Relaxed crystal structures

LaPdO2 (I4/mcm), no spin, relaxed in r2SCAN:
{"group": "I4/mcm", "cell": {"a": 5.924, "c": 6.935}, "sites": [["La", "4b", 0, 0.5, 0.25], ["Pd", "4c", 0, 0, 0], ["O", "8h", 0.1991, 0.6991, 0]]}

LaZn2Ga2 (I4/mmm), relaxed in PBEsol:
{"group": "I4/mmm", "cell": {"a": 4.246, "c": 10.498}, "sites": [["La", "2a", 0, 0, 0], ["Zn", "4d", 0, 0.5, 0.25], ["Ga", "4e", 0, 0, 0.3817]]}

La2Zn3Ga6 (P-62m), relaxed in r2SCAN:
{"group": "P-62m", "cell": {"a": 7.724, "c": 4.225}, "sites": [["La", "2c", "1/3", "2/3", 0], ["Ga", "3f", 0.8094, 0, 0], ["Zn", "3g", 0.3065, 0, 0.5], ["Ga", "3g", 0.633, 0, 0.5]]}

La2Zn5Si3 (P4mm), relaxed in PBEsol:
{"group": "P4mm", "cell": {"a": 4.189, "c": 10.293}, "sites": [["La", "1a", 0, 0, 0], ["La", "1b", 0.5, 0.5, 0.5046], ["Zn", "2c", 0.5, 0, 0.2545], ["Zn", "2c", 0.5, 0, 0.7533], ["Si", "1a", 0, 0, 0.3898], ["Si", "1a", 0, 0, 0.6202], ["Zn", "1b", 0.5, 0.5, 0.1234], ["Si", "1b", 0.5, 0.5, 0.8895]]}

La2Zn6Sn3 (P-62m), relaxed in r2SCAN:
{"group": "P-62m", "cell": {"a": 8.012, "c": 4.339}, "sites": [["La", "2c", "1/3", "2/3", 0], ["Zn", "3f", 0.8205, 0, 0], ["Zn", "3g", 0.2839, 0, 0.5], ["Sn", "3g", 0.6214, 0, 0.5]]}

La2ZnSb4 (P-4m2), relaxed in PBEsol:
{"group": "P-4m2", "cell": {"a": 4.396, "c": 9.97}, "sites": [["La", "2g", 0, 0.5, 0.2554], ["Zn", "1d", 0, 0, 0.5], ["Sb", "1a", 0, 0, 0], ["Sb", "1b", 0.5, 0.5, 0], ["Sb", "2g", 0, 0.5, 0.6503]]}

La2Zn3Al5 (P4mm), no spin, relaxed in r2SCAN:
{"group": "P4mm", "cell": {"a": 4.274, "c": 10.951}, "sites": [["La", "1a", 0, 0, 0], ["La", "1b", 0.5, 0.5, 0.5001], ["Al", "2c", 0.5, 0, 0.2483], ["Al", "2c", 0.5, 0, 0.754], ["Zn", "1a", 0, 0, 0.3814], ["Al", "1a", 0, 0, 0.6086], ["Zn", "1b", 0.5, 0.5, 0.1128], ["Zn", "1b", 0.5, 0.5, 0.888]]}

La2Zn3Al5 (P4mm), relaxed in PBEsol:
{"group": "P4mm", "cell": {"a": 4.234, "c": 10.901}, "sites": [["La", "1a", 0, 0, 0], ["La", "1b", 0.5, 0.5, 0.4996], ["Al", "2c", 0.5, 0, 0.2479], ["Al", "2c", 0.5, 0, 0.7545], ["Zn", "1a", 0, 0, 0.3816], ["Al", "1a", 0, 0, 0.6072], ["Zn", "1b", 0.5, 0.5, 0.1118], ["Zn", "1b", 0.5, 0.5, 0.8891]]}

LaZn2Al2 (I4/mmm), no spin, relaxed in r2SCAN:
{"group": "I4/mmm", "cell": {"a": 4.34, "c": 10.674}, "sites": [["La", "2a", 0, 0, 0], ["Zn", "4d", 0, 0.5, 0.25], ["Al", "4e", 0, 0, 0.3787]]}

La2Zn3Ga5 (P-4m2), relaxed in PBEsol:
{"group": "P-4m2", "cell": {"a": 4.258, "c": 10.509}, "sites": [["La", "2g", 0, 0.5, 0.2506], ["Ga", "1a", 0, 0, 0], ["Zn", "1b", 0.5, 0.5, 0], ["Zn", "1c", 0.5, 0.5, 0.5], ["Zn", "1d", 0, 0, 0.5], ["Ga", "2g", 0, 0.5, 0.6297], ["Ga", "2g", 0, 0.5, 0.8647]]}
